Relaxed structures: MgHg3Te4

In MgHg3Te4, every Mg atom was replaced by Zn or Pb. Each began in the structure of MgHg3Te4, and the atoms and the lattice relaxed within its symmetry.

MgHg3Te4 (P-43m), relaxed in PBEsol (GPAW):
{"group": "P-43m", "cell": {"a": 6.492}, "sites": [["Hg", "3c", 0, 0.5, 0.5], ["Mg", "1a", 0, 0, 0], ["Te", "4e", 0.2482, 0.2482, 0.2482]]}

MgHg3Te4 (P-43m), relaxed in LDA (VASP):
{"group": "P-43m", "cell": {"a": 6.438}, "sites": [["Hg", "3c", 0, 0.5, 0.5], ["Mg", "1a", 0, 0, 0], ["Te", "4e", 0.2483, 0.2483, 0.2483]]}

MgHg3Te4 (P-43m), relaxed in BEEF-vdW (VASP):
{"group": "P-43m", "cell": {"a": 6.691}, "sites": [["Hg", "3c", 0, 0.5, 0.5], ["Mg", "1a", 0, 0, 0], ["Te", "4e", 0.2453, 0.2453, 0.2453]]}

MgHg3Te4 (P-43m), relaxed in r2SCAN0 (VASP):
{"group": "P-43m", "cell": {"a": 6.499}, "sites": [["Hg", "3c", 0, 0.5, 0.5], ["Mg", "1a", 0, 0, 0], ["Te", "4e", 0.2476, 0.2476, 0.2476]]}

ZnHg3Te4 (P-43m), relaxed in PBEsol (GPAW):
{"group": "P-43m", "cell": {"a": 6.397}, "sites": [["Hg", "3c", 0, 0.5, 0.5], ["Te", "4e", 0.2388, 0.2388, 0.2388], ["Zn", "1a", 0, 0, 0]]}

ZnHg3Te4 (P-43m), relaxed in BEEF-vdW (VASP):
{"group": "P-43m", "cell": {"a": 6.613}, "sites": [["Hg", "3c", 0, 0.5, 0.5], ["Te", "4e", 0.2381, 0.2381, 0.2381], ["Zn", "1a", 0, 0, 0]]}

ZnHg3Te4 (P-43m), relaxed in HSE06 (VASP):
{"group": "P-43m", "cell": {"a": 6.453}, "sites": [["Hg", "3c", 0, 0.5, 0.5], ["Te", "4e", 0.2399, 0.2399, 0.2399], ["Zn", "1a", 0, 0, 0]]}

PbHg3Te4 (P-43m), relaxed in LDA (VASP):
{"group": "P-43m", "cell": {"a": 6.63}, "sites": [["Hg", "3c", 0, 0.5, 0.5], ["Pb", "1a", 0, 0, 0], ["Te", "4e", 0.2656, 0.2656, 0.2656]]}

PbHg3Te4 (P-43m), relaxed in BEEF-vdW (VASP):
{"group": "P-43m", "cell": {"a": 6.924}, "sites": [["Hg", "3c", 0, 0.5, 0.5], ["Pb", "1a", 0, 0, 0], ["Te", "4e", 0.263, 0.263, 0.263]]}

PbHg3Te4 (P-43m), relaxed in r2SCAN0 (VASP):
{"group": "P-43m", "cell": {"a": 6.718}, "sites": [["Hg", "3c", 0, 0.5, 0.5], ["Pb", "1a", 0, 0, 0], ["Te", "4e", 0.2658, 0.2658, 0.2658]]}
